Relaxed structures: amorphous SiO2/HfO2 with an oxide layer of 50% B and 50% Ga

Each slab has the added oxide between SiO2 below and HfO2 above. Learned potentials melted, quenched and relaxed it. DFT then relaxed only its middle, for up to 12 steps.

A slab (B4Ga4Hf24O108Si24), relaxed in r2SCAN:
164
Lattice="10.5 0 0 0 10.5 0 0 0 29" pbc="T T F"
O 8.869 8.301 5.437
O 10.175 5.834 5.558
O 0.759 0.532 5.694
O 0.396 3.266 5.74
O 6.502 7.397 5.684
O 6.655 10.052 5.687
O 6.299 2.237 5.823
O 8.28 4 5.838
O 0.887 8.255 5.999
Si 10.03 7.358 6.125
Si 7.415 8.677 6.081
Si 9.808 4.388 6.233
O 5.803 4.938 6.236
Si 6.811 3.659 6.43
Si 0.844 1.93 6.545
Si 6.358 0.833 6.668
Si 0.954 9.727 6.68
Si 6.037 6.415 6.879
O 2.39 1.992 7.108
O 2.43 9.941 7.348
O 4.859 0.7 7.384
O 4.779 7.23 7.521
O 7.738 0.859 7.567
O 10.222 1.77 7.745
O 9.678 7.114 7.688
O 7.6 8.695 7.724
O 10.159 9.803 7.702
Si 3.263 0.778 7.818
O 9.866 4.404 7.847
O 6.827 3.411 8.026
O 7.197 6.24 8.038
Si 9.21 0.554 8.214
Si 8.287 7.394 8.456
O 2.878 5.903 8.588
O 4.265 3.652 8.845
Si 3.914 7.117 8.864
O 1.519 3.675 8.992
Si 5.829 3.477 9.319
Si 0.047 4.304 9.265
Si 2.905 4.43 9.335
O 3.271 0.917 9.416
O 3.078 8.388 9.375
O 9.138 0.389 9.805
O 0.246 5.771 9.879
O 6.1 2.061 10.039
O 5.046 6.887 10.014
O 8.672 7.469 10.007
O 9.619 3.498 10.324
O 0.646 8.255 10.416
O 6.078 4.58 10.496
Si 10.121 7.037 10.637
Si 2.199 8.471 10.745
Si 3.178 0.77 11.017
O 2.869 4.462 10.965
Si 5.685 6.004 11.198
Si 8.827 0.35 11.377
O 2.412 9.915 11.399
O 7.221 0.209 11.546
Si 6.105 1.367 11.491
O 2.303 1.972 11.598
O 4.637 0.759 11.731
O 2.675 7.295 11.742
Si 9.715 3.22 11.922
O 6.985 6.568 11.96
O 9.463 1.641 12.114
Si 2.275 3.491 12.144
O 9.982 6.571 12.171
O 9.517 9.621 12.155
O 0.669 3.729 12.445
O 4.569 6.037 12.408
O 6.513 2.431 12.639
B 3.745 7.142 12.59
O 8.461 3.902 12.76
B 7.158 3.529 13.088
O 3.253 3.632 13.412
B 9.571 9.31 13.478
O 3.99 8.034 13.568
Ga 7.111 6.085 13.688
Si 10.211 6.906 13.725
O 6.458 4.383 13.922
O 0.097 8.478 13.889
O 8.697 6.8 14.395
O 8.597 9.627 14.375
O 0.775 5.986 14.463
Hf 4.315 3.862 15.033
O 6.277 6.952 15.136
O 3.732 5.891 15.43
O 5.915 9.517 15.373
O 5.614 2.329 15.462
Hf 4.495 7.921 15.472
Hf 7.68 8.354 15.585
Ga 1.937 6.381 15.747
O 2.479 8.17 16.022
O 2.783 3.265 16.106
Hf 6.263 0.771 16.384
O 7.765 9.609 17.135
O 8.503 7.107 17.249
O 4.703 4.385 17.45
O 1.528 5.588 17.395
O 4.732 0.691 17.514
O 0.31 7.79 17.478
Ga 1.826 8.958 17.529
O 4.697 8.284 17.553
O 1.13 0.085 17.686
Hf 2.791 4.095 17.85
B 9.533 7.789 17.87
O 7.62 1.389 17.982
O 7.824 4.387 18.416
Ga 5.986 4.24 18.656
O 10.231 2.75 18.887
O 2.661 2.456 19.002
O 2.491 8.026 19.077
O 9.221 8.239 19.144
Hf 7.814 9.809 19.072
Hf 0.936 1.238 19.21
Hf 1.133 6.505 19.242
Hf 4.438 1.439 19.293
Hf 8.312 2.608 19.31
Hf 7.909 6.418 19.261
O 6.638 8.086 19.397
Hf 4.586 8.562 19.406
O 6.024 2.695 19.599
O 2.537 5.24 19.744
O 9.524 0.349 19.776
O 6.141 5.606 19.845
O 9.775 5.693 19.778
O 5.902 10.395 19.787
O 3.047 10.488 19.807
O 0.952 1.478 21.413
O 4.456 1.473 21.412
O 7.96 1.477 21.416
O 0.956 6.729 21.425
O 4.458 6.724 21.421
O 7.963 6.726 21.421
O 0.959 4.201 21.621
O 4.455 4.197 21.61
O 7.961 4.2 21.616
O 0.96 9.448 21.613
O 4.461 9.446 21.607
O 7.964 9.449 21.61
Hf 2.71 0.063 21.892
Hf 6.212 0.064 21.896
Hf 9.711 0.068 21.899
Hf 2.708 5.315 21.908
Hf 6.208 5.314 21.902
Hf 9.71 5.317 21.909
Hf 0.957 2.726 23.003
Hf 4.456 2.726 22.998
Hf 7.958 2.728 23.003
Hf 0.961 7.982 23.008
Hf 4.462 7.98 23.002
Hf 7.963 7.98 23.003
O 2.706 1.432 23.363
O 6.207 1.433 23.369
O 9.708 1.435 23.373
O 2.71 3.874 23.435
O 6.205 3.874 23.425
O 9.707 3.877 23.435
O 2.71 6.687 23.379
O 6.213 6.684 23.373
O 9.71 6.688 23.383
O 2.713 9.129 23.426
O 6.211 9.126 23.424
O 9.711 9.131 23.43

A slab (B4Ga4Hf24O108Si24), relaxed in r2SCAN:
164
Lattice="10.5 0 0 0 10.5 0 0 0 29" pbc="T T F"
O 4.819 0.511 5.479
O 2.461 5.691 5.642
O 5.513 8.206 5.63
O 1.726 8.403 5.745
O 7.354 10.024 5.746
O 10.147 10.12 5.719
O 2.208 0.648 5.807
O 3.628 3.132 5.833
O 5.112 5.533 5.819
O 7.657 6.452 5.784
O 10.402 6.494 6.013
Si 5.764 9.775 6.074
Si 3.611 1.467 6.155
Si 3.704 4.766 6.245
Si 6.106 6.777 6.222
Si 1.202 9.896 6.225
Si 1.471 6.856 6.28
Si 8.765 9.824 6.563
Si 8.962 6.721 6.754
O 8.879 8.307 7.159
O 5.441 9.821 7.681
O 8.666 0.412 7.753
O 3.866 1.414 7.756
O 6.324 6.992 7.828
O 1.096 9.805 7.83
O 8.414 3.063 7.901
O 3.632 4.993 7.866
O 1.766 6.825 7.889
O 8.94 5.704 8.034
Si 7.987 1.631 8.55
Si 5.03 0.634 8.572
O 6.371 1.542 8.623
Si 3.048 6.274 8.71
Si 8.961 4.293 8.831
O 4.09 7.516 8.909
O 0.04 3.918 9.191
Si 5.668 7.287 9.296
Si 0.797 9.953 9.389
O 0.795 1.067 9.573
O 9.95 9.068 9.762
O 8.966 1.86 9.95
Si 0.061 2.438 9.997
O 4.467 0.867 10.09
O 8.02 4.453 10.101
O 2.545 5.468 10.051
O 6.189 8.626 10.119
O 5.83 5.934 10.192
O 1.914 9.337 10.414
O 5.815 3.285 10.872
Si 6.647 4.7 10.896
O 1.075 3.074 11.132
Si 5.347 1.744 11.195
Si 1.884 4.543 11.22
Si 9.437 8.393 11.158
O 6.59 0.698 11.293
O 8.809 6.906 11.321
Si 6.622 9.568 11.405
O 8.24 9.373 11.675
O 0.875 5.56 11.945
Si 1.592 9.215 12.014
O 3.115 4.056 12.188
O 0.147 8.477 12.203
O 7.128 5.173 12.373
O 1.338 0.259 12.512
O 4.496 1.869 12.57
Si 8.368 6.175 12.768
O 6.015 9.159 12.831
O 2.61 8.469 12.97
B 0.445 5.354 13.245
Si 3.518 2.951 13.277
O 9.592 5.357 13.456
Ga 7.577 9 13.762
O 7.942 7.27 13.861
Si 1.228 0.84 14.005
O 2.374 2.023 14.061
O 1.367 5.132 14.208
O 10.275 1.454 14.298
B 9.006 0.957 14.524
O 8.735 10.142 14.453
O 4.053 3.68 14.643
O 8.08 1.905 14.837
Ga 2.411 8.673 14.78
O 4.166 8.425 15.224
O 1.592 10.295 15.173
Hf 2.677 5.497 15.663
O 1.654 7.296 15.728
O 5.412 10.466 15.753
Ga 3.375 2.453 15.981
B 7.607 2.451 15.972
O 7.046 3.659 16.037
B 4.784 9.299 16.008
O 2.027 3.72 16.342
O 4.352 5.393 17.017
O 7.653 1.693 17.188
O 2.554 1.442 17.288
O 4.886 2.33 17.258
O 9.964 5.67 17.417
O 4.861 8.969 17.414
O 10.113 9.219 17.407
O 10.339 2.191 17.517
Hf 5.937 4.215 17.597
O 1.947 5.77 17.625
O 6.975 6 17.63
O 2.122 9.146 17.59
O 7.288 9.135 17.597
Hf 6.1 0.354 17.683
Hf 0.76 7.512 17.715
Hf 0.85 0.34 17.772
Hf 0.63 4.05 17.84
Ga 6.17 7.612 18.107
Hf 3.519 2.117 19.003
Hf 8.761 2.138 18.993
Hf 3.432 5.64 19
Hf 8.591 5.729 18.958
Hf 3.444 9.099 19.034
Hf 8.743 9.194 19.01
O 4.628 0.388 19.104
O 4.55 3.949 19.212
O 7.253 3.853 19.208
O 4.606 7.296 19.155
O 9.81 7.428 19.198
O 9.882 0.425 19.26
O 2.011 3.785 19.35
O 9.725 3.953 19.322
O 7.329 0.508 19.436
O 2.057 0.437 19.481
O 2.047 7.443 19.459
O 7.355 7.5 19.571
O 3.195 2.165 21.106
O 8.448 2.165 21.124
O 3.19 5.663 21.105
O 8.443 5.668 21.123
O 3.196 9.178 21.107
O 8.451 9.175 21.124
O 0.665 2.165 21.31
O 5.922 2.167 21.316
O 0.663 5.664 21.307
O 5.917 5.669 21.31
O 0.668 9.167 21.312
O 5.923 9.17 21.315
Hf 1.783 0.417 21.592
Hf 7.037 0.418 21.609
Hf 1.779 3.915 21.59
Hf 7.033 3.917 21.606
Hf 1.778 7.416 21.588
Hf 7.032 7.418 21.607
Hf 4.442 2.166 22.697
Hf 9.7 2.163 22.707
Hf 4.441 5.666 22.694
Hf 9.697 5.663 22.706
Hf 4.445 9.17 22.695
Hf 9.702 9.165 22.707
O 0.349 0.414 23.127
O 3.151 0.422 23.068
O 5.592 0.417 23.129
O 8.406 0.417 23.085
O 0.345 3.914 23.125
O 3.148 3.918 23.063
O 5.588 3.92 23.124
O 8.402 3.916 23.08
O 0.345 7.411 23.122
O 3.148 7.419 23.058
O 5.587 7.417 23.125
O 8.402 7.417 23.08

A slab (B4Ga4Hf24O108Si24), relaxed in r2SCAN:
164
Lattice="10.5 0 0 0 10.5 0 0 0 29" pbc="T T F"
O 3.032 5.545 5.446
O 3.666 2.724 5.522
O 1.016 7.548 5.48
O 8.821 7.913 5.747
O 10.329 9.98 5.671
O 4.324 0.111 5.907
O 6.169 8.656 5.871
O 1.853 0.997 6.054
O 6.963 6.157 6.111
Si 2.386 6.914 6.128
O 3.54 8.05 6.108
Si 10.304 8.427 6.149
O 9.912 2.078 6.167
Si 3.625 4.202 6.212
Si 3.38 1.358 6.374
Si 7.364 7.682 6.414
Si 0.332 0.782 6.489
Si 4.714 9.126 6.452
O 7.902 3.769 6.599
O 5.187 4.408 6.579
O 10.488 4.592 6.891
Si 9.413 3.357 7.034
Si 6.7 4.818 6.957
O 2.556 3.998 7.435
O 1.871 6.428 7.611
Si 1.29 4.928 7.847
O 10.494 8.426 7.779
O 3.558 1.579 7.981
O 7.48 7.823 8.014
O 0.295 0.471 8.093
O 4.841 9.188 8.053
O 9.469 2.91 8.595
O 6.757 5.049 8.568
Si 10.331 9.633 8.868
O 4.723 3.605 9.195
O 8.752 9.724 9.163
Si 4.244 2.025 9.37
O 0.814 4.699 9.373
Si 7.797 8.47 9.418
O 5.438 0.898 9.483
Si 5.163 9.793 9.523
Si 10.398 3.441 9.815
Si 6.103 4.228 9.824
O 0.828 2.163 10.078
O 6.453 8.993 10.082
O 0.494 9.925 10.345
O 8.553 7.409 10.429
O 7.058 3.054 10.453
O 4.009 9.487 10.615
O 3.347 1.863 10.7
Si 0.252 0.938 10.98
O 5.719 5.259 11.022
O 9.456 3.764 11.098
O 9.146 1.217 11.161
Si 8.314 2.615 11.421
Si 8.382 7.434 12.025
Si 2.753 1.636 12.207
Si 4.271 9.578 12.232
O 1.172 1.156 12.29
O 6.821 7.17 12.422
Si 6.133 5.665 12.533
O 5.802 10.006 12.527
O 8.614 8.934 12.68
O 3.441 0.32 12.852
O 7.798 2.416 12.95
O 3.998 8.101 12.852
O 3.007 3.037 12.961
O 7.363 4.697 13.006
O 9.334 6.59 13.021
O 1.516 8.1 13.238
O 2.537 5.706 13.327
Ga 6.866 9.093 13.546
B 7.26 3.443 13.686
O 5.093 5.677 13.706
Si 2.854 7.268 13.685
Si 2.589 4.216 14.02
Hf 10.293 8.416 13.952
O 1.077 3.854 14.423
Ga 8.79 5.801 14.717
O 10.315 10.115 14.748
O 6.567 3.333 14.828
O 9.274 4.104 14.787
B 10.439 3.493 15.03
O 6.978 8.618 15.188
O 3.56 4.196 15.297
O 3.147 7.467 15.263
O 10.23 7.032 15.419
Hf 5.412 4.863 15.564
O 7.251 6.033 15.644
Ga 0.615 0.706 15.862
O 2.408 1.113 15.857
O 10.403 2.444 15.949
B 10.427 6.907 16.839
B 2.987 0.449 16.863
O 5.008 6.345 16.983
Hf 7.009 7.702 16.972
Hf 3.409 7.688 17.198
O 2.548 9.658 17.208
O 9.236 6.67 17.44
O 1.2 6.906 17.369
O 5.508 3.898 17.473
O 8.239 9.158 17.451
O 0.116 0.461 17.63
O 5.183 8.774 17.576
O 1.642 3.986 17.718
O 8.793 3.999 17.679
O 3.793 1.114 17.803
Hf 10.439 2.655 18.072
Hf 7.168 2.844 18.093
Ga 2.976 2.785 18.303
O 6.432 1.036 18.38
O 6.937 6.443 18.788
O 8.798 1.742 18.852
O 3.368 6.486 18.909
Hf 5.185 5.346 18.958
Hf 8.63 10.23 18.997
O 1.602 1.775 19.098
Hf 5.224 10.144 19.063
Hf 1.558 10.297 19.128
Hf 1.521 5.522 19.166
Hf 8.803 5.522 19.153
O 3.623 3.934 19.571
O 10.416 4.004 19.647
O 3.348 9.397 19.639
O 6.882 3.984 19.652
O 10.434 6.508 19.657
O 6.913 9.286 19.706
O 10.381 9.385 19.658
O 1.652 5.221 21.288
O 5.162 5.22 21.284
O 8.658 5.22 21.287
O 1.656 10.473 21.287
O 5.163 10.475 21.282
O 8.666 10.469 21.291
O 1.656 2.696 21.476
O 5.159 2.699 21.477
O 8.657 2.692 21.477
O 1.661 7.948 21.479
O 8.666 7.945 21.479
O 5.165 7.95 21.467
Hf 3.407 3.816 21.769
Hf 6.91 3.817 21.771
Hf 10.406 3.815 21.769
Hf 3.413 9.068 21.765
Hf 6.917 9.068 21.766
Hf 10.413 9.068 21.777
Hf 1.659 1.232 22.868
Hf 5.161 1.233 22.866
Hf 8.659 1.231 22.872
Hf 1.657 6.482 22.868
Hf 5.16 6.485 22.861
Hf 8.659 6.48 22.869
O 3.408 5.196 23.233
O 6.911 5.194 23.24
O 10.408 5.191 23.24
O 3.415 10.444 23.233
O 6.911 10.444 23.235
O 10.414 10.443 23.248
O 3.408 2.385 23.296
O 6.908 2.385 23.301
O 10.407 2.383 23.297
O 3.414 7.635 23.29
O 6.908 7.636 23.291
O 10.41 7.633 23.304

A slab (B4Ga4Hf24O108Si24), relaxed in r2SCAN:
164
Lattice="10.5 0 0 0 10.5 0 0 0 29" pbc="T T F"
O 9.397 2.346 5.401
O 0.727 4.237 5.435
O 8.346 4.826 5.408
Si 9.644 3.925 5.803
O 1.41 1.772 5.871
O 10.32 10.194 5.892
O 6.551 6.678 6.015
O 3.377 3.662 6.079
Si 10.37 1.303 6.187
Si 1.814 3.294 6.281
O 2.364 9.515 6.396
Si 7.235 5.285 6.525
O 4.699 8.564 6.62
O 6.019 4.172 6.67
Si 0.819 9.331 6.847
O 4.219 6.012 6.94
Si 5.361 7.169 7.007
Si 4.443 4.417 7.062
O 0.429 7.787 7.175
O 9.6 4.135 7.39
Si 3.451 9.07 7.524
O 9.992 1.498 7.769
O 1.483 3.366 7.879
O 7.773 5.666 8.034
O 0.869 9.965 8.347
O 2.749 7.837 8.362
Si 0.24 4.218 8.509
Si 1.226 7.245 8.524
O 5.928 7.349 8.535
O 4.053 10.207 8.527
O 4.112 3.984 8.587
O 0.948 5.666 8.62
Si 10.428 0.563 9.022
Si 6.98 6.395 9.201
O 9.025 10.486 9.59
O 6.25 0.404 9.652
O 0.498 7.795 9.845
Si 4.696 0.055 9.947
O 10.131 3.807 9.944
O 0.981 1.255 10.12
O 8.013 2.293 10.199
Si 3.952 4.165 10.213
Si 7.711 0.697 10.303
O 3.742 1.21 10.518
O 3.659 5.748 10.536
O 2.602 3.371 10.708
O 7.002 6.279 10.713
O 4.499 9.307 10.947
Si 2.29 1.787 10.986
O 5.35 3.828 10.959
Si 9.093 3.19 11.066
Si 0.798 7.754 11.424
O 1.843 8.989 11.688
O 7.684 0.119 11.79
Ga 6.598 4.796 11.838
O 8.305 4.323 11.877
O 1.536 6.388 11.888
Si 3.129 6.176 12.017
O 9.774 2.19 12.147
O 9.873 7.771 12.131
Si 3.421 9.033 12.127
O 2.186 1.463 12.597
O 3.803 7.539 12.587
O 3.593 5.066 13.066
O 7.507 7.678 13.193
Hf 8.656 0.944 13.256
O 3.554 10.127 13.3
O 6.038 5.792 13.428
Si 9.058 8.171 13.468
B 2.831 0.757 13.605
O 7.073 2.113 13.599
O 9.438 9.695 13.734
B 6.827 6.842 14.001
Si 4.608 5.249 14.32
O 9.436 7.362 14.805
O 2.804 1.124 14.936
O 5.041 3.821 14.858
Si 6.964 2.001 15.2
O 2.444 3.933 15.175
O 1.636 6.522 15.185
O 6.819 6.847 15.344
O 8.146 0.792 15.411
O 4.217 6.386 15.393
O 10.367 4.623 15.674
Si 1.417 4.995 15.73
Ga 0.358 7.837 15.702
O 1.628 9.133 15.706
O 5.569 1.402 15.777
O 7.617 3.305 15.886
Hf 3.816 2.72 16.029
B 6.899 7.669 16.436
O 6.634 8.989 16.437
Hf 2.993 7.32 16.708
Hf 2.27 0.16 16.866
Hf 9.194 3.746 16.959
O 3.767 9.21 17.117
Ga 8.672 0.375 17.211
O 9.755 1.875 17.301
O 1.873 2.154 17.273
O 1.946 5.317 17.306
O 0.673 7.565 17.506
Hf 5.54 10.4 17.476
O 4.578 3.824 17.569
O 7.192 6.972 17.61
O 4.009 1.2 17.704
O 7.154 1.082 17.976
O 4.306 6.695 18.08
Hf 5.857 5.299 18.34
O 8.885 9.389 18.319
O 7.784 4.248 18.353
B 1.602 4.545 18.422
O 0.939 10.354 18.402
O 0.301 4.026 18.469
Hf 0.659 1.994 19.01
O 5.7 9.206 19.134
Hf 0.469 8.474 19.213
Hf 4.004 2.759 19.34
Hf 7.59 8.119 19.323
Hf 7.348 2.56 19.448
O 2.495 4.221 19.366
O 2.394 7.912 19.515
Ga 4.289 7.979 19.525
O 9.245 1.726 19.839
O 5.709 4.022 19.793
O 9.336 7.246 19.813
O 2.408 1.546 19.902
O 5.654 1.531 19.879
O 5.989 6.748 19.885
O 0.56 2.818 21.479
O 4.066 2.814 21.477
O 7.567 2.816 21.478
O 0.559 8.069 21.491
O 4.066 8.066 21.489
O 7.567 8.068 21.49
O 0.567 0.29 21.678
O 4.068 0.287 21.674
O 7.569 0.288 21.678
O 0.569 5.543 21.685
O 4.069 5.541 21.681
O 7.57 5.541 21.682
Hf 2.318 1.403 21.96
Hf 5.82 1.402 21.96
Hf 9.317 1.406 21.963
Hf 2.318 6.655 21.974
Hf 5.82 6.654 21.974
Hf 9.318 6.659 21.977
Hf 0.568 4.067 23.066
Hf 4.069 4.065 23.063
Hf 7.569 4.065 23.066
Hf 0.567 9.322 23.073
Hf 4.068 9.321 23.069
Hf 7.568 9.32 23.072
O 2.317 2.773 23.431
O 5.818 2.772 23.432
O 9.316 2.773 23.438
O 2.315 8.026 23.444
O 5.817 8.025 23.446
O 2.322 5.213 23.497
O 5.819 5.212 23.496
O 9.32 5.214 23.498
O 9.315 8.027 23.452
O 2.319 10.468 23.491
O 5.817 10.468 23.492
O 9.318 10.47 23.494

A slab (B4Ga4Hf24O108Si24), relaxed in r2SCAN:
164
Lattice="10.5 0 0 0 10.5 0 0 0 29" pbc="T T F"
O 6.332 1.3 5.338
O 9.19 0.723 5.359
O 3.861 0.31 5.502
O 1.359 10.039 5.585
O 3.289 8.157 5.765
O 3.444 5.372 5.918
Si 7.74 1.018 6.113
Si 2.856 9.693 6.148
Si 10.483 0.13 6.23
Si 4.929 1.329 6.192
O 4.402 2.863 6.272
Si 3.821 6.833 6.545
O 5.456 6.79 6.562
O 7.414 4.981 6.831
O 1.947 3.514 6.917
Si 3.469 4.04 6.868
O 8.003 7.577 6.928
O 7.447 10.14 6.895
O 0.426 1.409 7.1
O 7.867 2.301 7.099
O 9.841 3.925 7.066
O 9.927 9.384 7.104
Si 6.879 6.454 7.256
Si 0.567 2.962 7.492
Si 8.284 3.799 7.527
Si 8.409 9.022 7.533
O 5.157 0.792 7.726
O 3.045 9.826 7.778
O 3.082 6.84 8.023
O 3.98 4.497 8.373
O 5.314 8.679 8.546
Si 4.472 10.071 8.551
O 6.716 6.516 8.875
O 0.556 2.949 9.11
O 8.104 3.951 9.119
O 8.279 9.181 9.125
Si 3.466 5.81 9.22
Si 5.742 7.555 9.657
O 4.236 10.462 10.084
O 2.264 5.381 10.175
O 4.52 6.624 10.164
O 2.571 1.925 10.524
Si 1.03 2.412 10.546
Si 7.839 4.004 10.716
Si 7.959 9.048 10.681
O 6.491 8.344 10.859
O 0.05 1.196 11.002
O 8.056 0.06 11.228
Si 3.738 1.022 11.191
O 6.29 3.99 11.162
O 8.42 5.398 11.285
O 8.488 2.69 11.424
O 9.003 8.071 11.406
O 0.892 3.661 11.584
Si 1.451 5.184 11.552
O 0.307 6.294 11.593
Si 9.087 1.22 11.706
O 5.031 1.822 11.71
Si 9.274 6.574 11.968
O 3.121 0.218 12.444
Si 5.489 3.233 12.361
O 4.112 4.073 12.546
O 2.279 5.463 12.919
O 9.329 0.88 13.262
B 3.383 4.829 13.388
O 8.983 6.634 13.557
O 6.301 3.136 13.725
B 3.457 0.041 13.752
O 3.132 9.289 14.249
O 4.003 1.012 14.51
Si 8.761 0.603 14.737
O 3.706 5.027 14.701
Ga 9.495 7.852 14.768
O 0.71 8.31 14.813
O 7.458 1.487 15.032
B 6.94 2.866 14.983
O 8.378 9.453 14.973
O 7.92 3.87 15.351
Si 2.138 8.729 15.35
O 9.959 0.888 15.749
Ga 7.584 5.51 15.94
O 5.987 6.564 15.856
Ga 4.963 1.125 16.028
O 5.818 2.816 16.129
O 8.571 7.069 16.21
O 2.939 7.567 16.194
Hf 4.165 5.952 16.293
O 5.787 10.013 16.339
Ga 1.062 0.983 16.445
O 2.249 2.329 16.467
Hf 7.09 8.658 16.512
O 1.979 9.827 16.606
O 3.959 4.364 17.798
O 7.491 4.785 17.838
O 4.454 1.541 17.954
O 1.06 6.876 17.985
O 8.229 9.566 18.02
O 0.369 1.682 18.149
O 7.591 2.122 18.141
O 0.502 4.254 18.106
Hf 2.204 3.154 18.233
Hf 5.822 3.189 18.189
O 4.213 6.864 18.244
O 6.535 7.604 18.207
Hf 2.352 8.39 18.311
Hf 9.198 3.405 18.468
O 0.363 9.272 18.622
O 4.422 9.043 18.651
B 5.232 7.881 18.826
Si 9.338 8.996 19.058
Hf 0.631 5.865 19.543
Hf 7.366 6.109 19.506
O 2.432 10.069 19.622
Hf 4.338 0.407 19.659
Hf 7.569 0.782 19.684
O 5.809 4.775 19.708
O 9.157 5.017 19.721
Hf 0.711 0.582 19.757
O 2.268 4.695 19.847
Hf 3.984 5.675 19.821
O 9.107 7.563 19.816
O 2.267 2.069 19.994
O 6.098 10.104 20.024
O 5.783 2.146 20.051
O 9.257 2.28 20.124
O 2.322 7.31 20.134
O 5.541 7.333 20.17
O 9.267 10.174 20.206
O 0.521 1.034 21.753
O 4.017 1.035 21.755
O 7.52 1.034 21.754
O 0.521 6.285 21.758
O 4.019 6.284 21.758
O 7.517 6.286 21.758
O 0.518 3.556 21.946
O 7.519 3.556 21.949
O 0.519 8.806 21.949
O 4.022 8.809 21.947
O 4.019 3.556 21.951
O 7.518 8.806 21.952
Hf 2.268 2.438 22.239
Hf 5.769 2.439 22.239
Hf 9.269 2.438 22.238
Hf 2.27 7.689 22.242
Hf 5.768 7.687 22.244
Hf 9.269 7.688 22.243
Hf 0.519 5.022 23.337
Hf 4.018 5.022 23.34
Hf 7.519 5.022 23.337
Hf 0.52 10.273 23.335
Hf 4.021 10.273 23.336
Hf 7.52 10.272 23.337
O 2.268 1.062 23.711
O 5.77 1.056 23.706
O 9.269 1.058 23.707
O 2.269 6.313 23.714
O 5.766 6.307 23.714
O 9.269 6.309 23.712
O 2.266 3.871 23.765
O 5.77 3.867 23.768
O 9.27 3.869 23.766
O 2.27 9.122 23.764
O 5.768 9.116 23.773
O 9.27 9.118 23.769

A slab (B4Ga4Hf24O108Si24), relaxed in r2SCAN:
164
Lattice="10.5 0 0 0 10.5 0 0 0 29" pbc="T T F"
O 3.067 4.83 5.463
O 4.667 7.1 5.531
O 5.625 4.54 5.582
O 2.52 8.545 5.658
O 5.421 1.825 5.843
O 1.335 2.779 5.872
O 0.708 10.421 5.915
Si 4.436 5.567 5.976
O 0.04 7.7 5.992
O 4.965 9.688 5.975
O 9.241 5.176 6.103
O 7.597 3.036 6.341
Si 4.02 8.399 6.267
O 3.071 0.876 6.364
Si 5.995 3.208 6.447
Si 1.106 8.886 6.375
Si 1.522 1.25 6.478
Si 2.011 4.146 6.505
Si 4.64 0.647 6.609
Si 10.241 6.297 6.77
O 1.077 5.396 6.958
Si 8.636 4.002 7.072
O 4.352 5.691 7.597
O 9.753 3.099 7.813
O 2.792 3.655 7.858
O 3.855 8.33 7.897
O 1.115 1.322 8.023
O 5.402 3.393 7.972
O 1.316 8.785 8.002
O 5.012 0.699 8.193
O 7.817 4.798 8.229
O 9.558 6.74 8.19
Si 4.153 4.334 8.456
Si 10.461 2.067 8.831
Si 2.661 8.774 8.919
O 9.515 0.78 9.231
Si 8.626 5.834 9.158
O 3.09 10.143 9.621
Si 4.354 0.642 9.659
O 7.55 6.805 9.9
O 4.36 4.675 10.003
O 3.645 2.037 10.114
O 2.53 7.699 10.132
O 0.1 2.834 10.229
O 9.652 5.306 10.267
O 9.134 8.84 10.376
Si 9.415 10.418 10.591
O 5.509 0.276 10.717
Si 8.037 7.84 11.053
O 8.133 0.495 11.41
O 0.381 10.48 11.361
Si 3.075 2.463 11.568
O 1.932 3.613 11.624
Si 4.464 4.818 11.607
Si 9.984 5.895 11.743
Si 2.396 7.191 11.668
O 6.84 8.727 11.652
Si 0.36 3.266 11.773
Si 6.67 10.358 11.769
O 0.882 6.643 11.851
O 3.408 5.966 11.982
B 0.972 0.935 12.108
O 2.369 1.106 12.204
O 8.802 6.91 12.176
O 4.268 3.311 12.261
O 5.882 5.261 12.264
O 10.078 4.464 12.531
O 0.201 1.931 12.676
O 2.692 8.307 12.793
O 6.256 0.326 13.234
Si 5.999 5.529 13.86
O 6.544 7.058 13.982
O 0.113 9.074 14.143
Ga 1.81 8.651 14.305
O 7.195 4.666 14.535
B 2.905 1.293 14.711
O 4.653 5.14 14.669
O 2.958 0.016 14.751
Ga 7.105 0.366 14.83
O 2.887 2.539 14.8
B 6.624 7.996 14.933
O 7.615 8.966 14.976
O 1.549 5.43 15.137
O 8.675 1.031 15.35
Ga 9.456 8.667 15.419
Hf 3.125 4.438 15.781
Ga 10.378 5.444 15.838
O 9.147 6.836 15.828
O 5.586 0.441 15.897
O 5.613 8.019 15.883
O 9.214 3.969 16.044
Si 7.59 4.266 16.028
O 2.532 8.233 15.951
Hf 4.192 9.478 16.221
O 6.879 2.922 16.551
Hf 9.02 1.868 17.109
O 7.206 5.393 17.235
O 3.788 5.853 17.178
O 9.962 8.913 17.197
O 1.653 3.959 17.295
O 3.773 3.02 17.487
O 3.791 0.346 17.596
O 0.17 1.001 17.562
O 0.307 6.09 17.625
O 7.448 0.717 17.774
Hf 5.536 1.677 17.751
Hf 5.578 6.743 17.777
Hf 2.192 7.001 17.837
B 2.557 3.262 18.134
Hf 9.016 7.282 18.067
O 7.115 8.106 18.149
O 4.224 8.259 18.082
O 9.174 3.453 18.671
O 1.832 8.686 18.812
Hf 0.256 10.102 18.988
O 6.144 2.945 19.136
Hf 0.51 4.499 19.157
Hf 7.539 9.866 19.249
Hf 7.401 4.387 19.271
Hf 3.527 9.835 19.302
O 2.049 3.155 19.378
O 5.547 0.232 19.485
O 5.888 5.922 19.514
O 9.24 8.636 19.5
O 9.069 5.863 19.595
O 1.944 5.995 19.55
O 2.018 0.515 19.703
O 9.087 0.642 19.697
O 0.357 4.682 21.301
O 3.854 4.68 21.302
O 7.354 4.681 21.3
O 0.356 9.932 21.299
O 3.854 9.931 21.3
O 7.356 9.932 21.297
O 0.357 1.959 21.494
O 3.857 1.958 21.494
O 7.356 1.958 21.493
O 0.357 7.209 21.494
O 3.856 7.207 21.497
O 7.357 7.208 21.493
Hf 2.106 0.846 21.784
Hf 5.605 0.845 21.783
Hf 9.107 0.846 21.782
Hf 2.105 6.095 21.786
Hf 5.606 6.094 21.785
Hf 9.107 6.095 21.785
Hf 0.357 3.43 22.883
Hf 3.857 3.43 22.885
Hf 7.356 3.43 22.884
Hf 0.356 8.682 22.884
Hf 3.857 8.681 22.884
Hf 7.357 8.681 22.881
O 2.107 2.283 23.308
O 5.606 2.285 23.308
O 9.106 2.283 23.307
O 2.103 4.725 23.26
O 5.606 4.726 23.26
O 9.106 4.724 23.257
O 2.106 7.534 23.31
O 5.608 7.536 23.307
O 9.106 7.534 23.309
O 2.104 9.976 23.258
O 5.607 9.976 23.257
O 9.104 9.975 23.255
